Relaxed structures: P63/mmc Ti(0001) on Pm-3m NdB6(111)

4 cells of Ti(0001) on 1 of NdB6(111), with [1-210] along [10-1]; the film is strained by −0.5% and −0.5% in the plane and +0.4% along its normal. The learned potential PET-MAD placed the film on the substrate, for up to three pairs of terminations. DFT then relaxed up to 6 Å on each side of the interface, with the rest of the substrate held and the rest of the film rigid, and the same atoms of each slab alone.

The strained slab of P63/mmc Ti(0001) alone (Ti20), relaxed in r2SCAN+rVV10:
20
Lattice="5.8326 0 0 -2.9163 5.0511 0 0 0 22.4" pbc="T T F"
Ti 0.002 1.693 6.674
Ti 2.917 1.69 6.675
Ti -1.456 4.217 6.674
Ti 1.457 4.216 6.672
Ti 1.468 0.844 8.829
Ti 4.385 0.844 8.827
Ti 0.011 3.37 8.829
Ti 2.926 3.37 8.827
Ti 0.015 1.684 11.2
Ti 2.931 1.684 11.2
Ti -1.444 4.209 11.2
Ti 1.473 4.209 11.2
Ti 1.474 0.841 13.565
Ti 4.39 0.841 13.565
Ti 0.016 3.367 13.565
Ti 2.932 3.367 13.565
Ti 0.009 1.676 15.743
Ti 2.925 1.676 15.743
Ti -1.449 4.202 15.743
Ti 1.467 4.202 15.743
